Relaxed structures from a DFT study of N on O's site next to interstitial H in Ga2O3 (C2/m); at a 3-fold site of O

They can include metastable forms, forms that only their symmetry keeps from distorting, and reference structures, such as a clean host or a free molecule. Many lattices were held, and may come from another functional. Learned potentials proposed many of the starting structures, and made any amorphous part.

A supercell with the defect (32 Ga, 1 H, 1 N and 47 O atoms), relaxed in r2SCAN:
81
Lattice="-7.5171 -1.5199 5.6388 -6.1283 7.5996 -0.0022 -4.7395 -7.5996 -5.6432" pbc="T T T"
O -8.838 -3.037 -5.298
Ga -6.95 -6.079 -4.597
Ga -6.945 -3.047 -4.604
O -5.039 -6.079 -4.267
O -11.167 -1.515 -4.265
Ga -4.039 -4.56 -3.974
Ga -10.165 -3.033 -3.983
Ga -10.166 0.003 -3.977
O -7.331 -1.529 -3.46
O -7.315 -7.604 -3.441
O -7.316 -4.561 -3.438
O -9.671 -6.078 -2.188
O -9.687 -3.04 -2.21
O -3.513 -1.544 -2.219
O -9.684 -0.001 -2.207
O -9.68 3.038 -2.207
Ga -6.832 -4.573 -1.668
Ga -12.959 -3.044 -1.669
Ga -6.837 -1.536 -1.699
Ga -12.962 -0.008 -1.672
Ga -6.837 1.535 -1.698
O -11.959 -4.562 -1.382
O -5.834 -3.058 -1.393
O -11.964 -1.524 -1.365
O -11.96 1.509 -1.386
O -5.836 3.059 -1.399
N -5.843 -0.001 -1.253
Ga -10.048 -1.521 -1.052
Ga -3.891 0 -1.107
Ga -10.054 -7.597 -1.034
Ga -10.053 -4.554 -1.043
Ga -3.929 -3.042 -1.042
Ga -10.049 1.521 -1.049
O -8.162 -4.559 -0.355
O -14.287 -3.038 -0.356
O -8.167 -1.531 -0.352
O -14.288 -0.003 -0.355
O -2.04 0.002 -0.361
O -8.167 1.528 -0.351
O -8.159 4.556 -0.353
H -6.044 -0.001 -0.245
O -10.227 -6.076 0.35
O -10.225 -3.039 0.345
O -16.356 -1.518 0.347
O -10.227 -0.003 0.347
O -10.225 3.037 0.349
O -4.082 -1.544 0.364
O -4.084 1.543 0.362
Ga -8.327 -3.033 1.036
Ga -14.466 -1.521 1.034
Ga -14.464 1.528 1.036
Ga -8.327 3.037 1.036
Ga -8.337 6.074 1.042
Ga -8.355 0.002 1.053
O -12.554 -4.56 1.375
O -6.418 -3.036 1.382
O -12.562 -1.522 1.431
O -6.403 0.001 1.403
O -12.555 1.522 1.37
O -6.416 3.039 1.379
Ga -11.547 -3.047 1.659
Ga -5.394 -1.539 1.69
Ga -11.556 0.007 1.657
Ga -5.394 1.543 1.69
Ga -11.552 3.039 1.663
O -8.698 -4.551 2.193
O -8.696 -1.516 2.202
O -14.846 0.008 2.179
O -8.692 1.521 2.201
O -8.694 4.553 2.203
O -11.032 0.024 3.417
O -11.068 3.044 3.434
O -11.061 6.081 3.453
Ga -8.216 -1.515 3.975
Ga -8.224 1.522 3.976
Ga -14.357 3.053 3.965
O -7.219 0.004 4.257
O -13.349 4.567 4.258
Ga -11.448 1.522 4.592
Ga -11.441 4.556 4.598
O -9.55 1.527 5.288

A supercell with the defect (32 Ga, 1 H, 1 N and 47 O atoms), relaxed in HSE06:
81
Lattice="-7.5171 -1.5199 5.6388 -6.1283 7.5996 -0.0022 -4.7395 -7.5996 -5.6432" pbc="T T T"
O -8.835 -3.035 -5.288
Ga -6.948 -6.079 -4.597
Ga -6.942 -3.047 -4.603
O -5.034 -6.079 -4.272
O -11.162 -1.516 -4.273
Ga -4.044 -4.561 -3.977
Ga -10.172 -3.034 -3.986
Ga -10.173 0.003 -3.98
O -7.303 -1.529 -3.457
O -7.289 -7.603 -3.44
O -7.291 -4.561 -3.437
O -9.696 -6.078 -2.191
O -9.711 -3.04 -2.213
O -3.54 -1.544 -2.222
O -9.709 -0.001 -2.209
O -9.706 3.037 -2.209
Ga -6.826 -4.572 -1.666
Ga -12.952 -3.043 -1.666
Ga -6.83 -1.536 -1.694
Ga -12.956 -0.006 -1.67
Ga -6.832 1.535 -1.694
O -11.964 -4.561 -1.376
O -5.839 -3.057 -1.386
O -11.968 -1.523 -1.363
O -11.966 1.51 -1.38
O -5.842 3.059 -1.394
N -5.845 0 -1.245
Ga -10.051 -1.521 -1.054
Ga -3.895 0 -1.112
Ga -10.053 1.522 -1.051
Ga -10.056 -7.598 -1.035
Ga -10.055 -4.554 -1.045
Ga -3.931 -3.042 -1.043
O -8.164 -4.56 -0.365
O -14.29 -3.037 -0.366
O -8.17 -1.532 -0.361
O -14.29 -0.004 -0.366
O -2.045 0.003 -0.373
O -8.17 1.528 -0.36
O -8.161 4.556 -0.363
H -6.047 -0.001 -0.239
O -10.223 -6.077 0.36
O -10.223 -3.041 0.354
O -16.353 -1.518 0.358
O -4.079 -1.547 0.376
O -10.225 -0.003 0.357
O -4.081 1.547 0.372
O -10.223 3.036 0.36
Ga -8.325 -3.033 1.038
Ga -14.462 -1.521 1.034
Ga -14.46 1.529 1.037
Ga -8.325 3.037 1.038
Ga -8.335 6.073 1.044
Ga -8.355 0.002 1.057
O -12.548 -4.561 1.369
O -6.413 -3.036 1.378
O -12.554 -1.523 1.418
O -6.397 0.001 1.396
O -12.549 1.522 1.364
O -6.411 3.039 1.374
Ga -11.553 -3.048 1.654
Ga -5.4 -1.54 1.687
Ga -11.562 0.006 1.653
Ga -5.4 1.543 1.687
Ga -11.558 3.039 1.661
O -8.673 -4.55 2.195
O -8.672 -1.515 2.204
O -14.817 0.008 2.181
O -8.667 1.52 2.204
O -8.667 4.553 2.206
O -11.057 0.025 3.414
O -11.094 3.044 3.432
O -11.088 6.08 3.451
Ga -8.211 -1.514 3.978
Ga -8.217 1.522 3.98
Ga -14.35 3.052 3.968
O -7.224 0.004 4.265
O -13.356 4.567 4.263
Ga -11.451 1.522 4.591
Ga -11.445 4.555 4.597
O -9.552 1.528 5.278

A supercell with the defect (32 Ga, 1 H, 1 N and 47 O atoms), relaxed in PBEsol:
81
Lattice="-7.5171 -1.5199 5.6388 -6.1283 7.5996 -0.0022 -4.7395 -7.5996 -5.6432" pbc="T T T"
O -8.838 -3.036 -5.298
Ga -6.949 -6.079 -4.597
Ga -6.944 -3.046 -4.601
O -5.036 -6.079 -4.269
O -11.165 -1.515 -4.265
Ga -4.039 -4.561 -3.973
Ga -10.166 -3.034 -3.983
Ga -10.167 0.003 -3.976
O -7.336 -1.528 -3.459
O -7.321 -7.604 -3.442
O -7.322 -4.561 -3.44
O -9.665 -6.079 -2.188
O -9.682 -3.04 -2.211
O -3.506 -1.544 -2.219
O -9.679 -0.001 -2.207
O -9.675 3.038 -2.207
Ga -6.832 -4.571 -1.671
Ga -12.958 -3.043 -1.671
Ga -6.832 -1.533 -1.699
Ga -12.962 -0.006 -1.674
Ga -6.834 1.532 -1.699
O -11.962 -4.562 -1.383
O -5.836 -3.057 -1.394
O -11.967 -1.523 -1.364
O -11.963 1.51 -1.387
O -5.839 3.058 -1.401
N -5.845 0 -1.243
Ga -10.05 -1.522 -1.056
Ga -3.897 0 -1.113
Ga -10.051 1.522 -1.052
Ga -10.055 -7.598 -1.036
Ga -10.055 -4.554 -1.045
Ga -3.93 -3.042 -1.045
O -8.161 -4.559 -0.355
O -14.287 -3.038 -0.356
O -8.167 -1.531 -0.353
O -14.287 -0.003 -0.355
O -2.042 0.002 -0.362
O -8.167 1.528 -0.352
O -8.158 4.556 -0.353
H -6.052 0 -0.216
O -10.227 -6.077 0.349
O -10.227 -3.04 0.344
O -16.357 -1.519 0.346
O -10.229 -0.003 0.346
O -10.226 3.036 0.349
O -4.082 -1.545 0.363
O -4.084 1.545 0.361
Ga -8.326 -3.033 1.038
Ga -14.464 -1.521 1.035
Ga -14.462 1.528 1.038
Ga -8.326 3.037 1.037
Ga -8.336 6.074 1.043
Ga -8.357 0.002 1.055
O -12.552 -4.561 1.375
O -6.415 -3.036 1.383
O -12.56 -1.523 1.437
O -6.397 0.001 1.394
O -12.552 1.522 1.37
O -6.414 3.039 1.379
Ga -11.548 -3.049 1.66
Ga -5.391 -1.542 1.692
Ga -11.557 0.006 1.658
Ga -5.391 1.544 1.692
Ga -11.553 3.038 1.664
O -8.704 -4.551 2.192
O -8.701 -1.516 2.201
O -14.85 0.008 2.179
O -8.696 1.521 2.201
O -8.699 4.553 2.203
O -11.025 0.025 3.416
O -11.063 3.044 3.434
O -11.055 6.081 3.453
Ga -8.217 -1.515 3.973
Ga -8.224 1.522 3.975
Ga -14.356 3.052 3.963
O -7.22 0.004 4.253
O -13.353 4.567 4.257
Ga -11.45 1.521 4.589
Ga -11.443 4.555 4.596
O -9.55 1.527 5.288

A supercell with the defect (32 Ga, 1 H, 1 N and 47 O atoms), relaxed in RPBE:
81
Lattice="-7.5171 -1.5199 5.6388 -6.1283 7.5996 -0.0022 -4.7395 -7.5996 -5.6432" pbc="T T T"
O -8.849 -3.038 -5.311
Ga -6.956 -6.079 -4.59
Ga -6.954 -3.046 -4.594
O -5.043 -6.079 -4.256
O -11.173 -1.515 -4.247
Ga -4.032 -4.56 -3.97
Ga -10.16 -3.034 -3.979
Ga -10.16 0.003 -3.973
O -7.388 -1.528 -3.454
O -7.368 -7.603 -3.436
O -7.372 -4.561 -3.434
O -9.613 -6.079 -2.194
O -9.633 -3.04 -2.216
O -3.461 -1.544 -2.224
O -9.63 0 -2.213
O -9.626 3.039 -2.213
Ga -6.839 -4.572 -1.674
Ga -12.964 -3.043 -1.674
Ga -6.84 -1.533 -1.705
Ga -12.967 -0.006 -1.677
Ga -6.842 1.532 -1.704
O -11.954 -4.562 -1.398
O -5.829 -3.057 -1.408
O -11.96 -1.523 -1.372
O -11.954 1.511 -1.402
O -5.832 3.058 -1.415
N -5.841 0 -1.253
Ga -10.045 -4.554 -1.053
Ga -3.922 -3.042 -1.052
Ga -10.04 -1.521 -1.063
Ga -3.89 0 -1.12
Ga -10.042 1.522 -1.059
Ga -10.045 -7.598 -1.044
O -8.151 -4.558 -0.342
O -14.275 -3.038 -0.342
O -8.156 -1.53 -0.341
O -14.275 -0.003 -0.34
O -2.03 0.002 -0.349
O -8.156 1.527 -0.34
O -8.147 4.556 -0.339
H -6.043 0 -0.239
O -10.238 -6.076 0.336
O -10.237 -3.038 0.332
O -16.368 -1.519 0.332
O -4.093 -1.541 0.349
O -10.239 -0.004 0.333
O -4.094 1.54 0.346
O -10.236 3.037 0.336
Ga -8.335 -3.033 1.046
Ga -14.474 -1.521 1.042
Ga -14.471 1.528 1.046
Ga -8.335 3.037 1.046
Ga -8.344 6.075 1.05
Ga -8.361 0.002 1.061
O -12.56 -4.56 1.389
O -6.423 -3.036 1.397
O -6.407 0.001 1.416
O -12.56 1.522 1.383
O -6.421 3.038 1.393
O -12.572 -1.522 1.464
Ga -11.542 -3.048 1.663
Ga -5.385 -1.54 1.694
Ga -11.55 0.006 1.661
Ga -5.385 1.542 1.694
Ga -11.546 3.038 1.667
O -8.752 -4.551 2.198
O -8.75 -1.516 2.208
O -14.903 0.007 2.184
O -8.746 1.522 2.206
O -8.748 4.554 2.209
O -10.98 0.024 3.411
O -11.013 3.042 3.428
O -11.004 6.081 3.448
Ga -8.222 -1.515 3.97
Ga -8.231 1.522 3.971
Ga -14.363 3.052 3.96
O -7.212 0.005 4.239
O -13.344 4.566 4.244
Ga -11.442 1.52 4.581
Ga -11.433 4.555 4.587
O -9.539 1.526 5.3
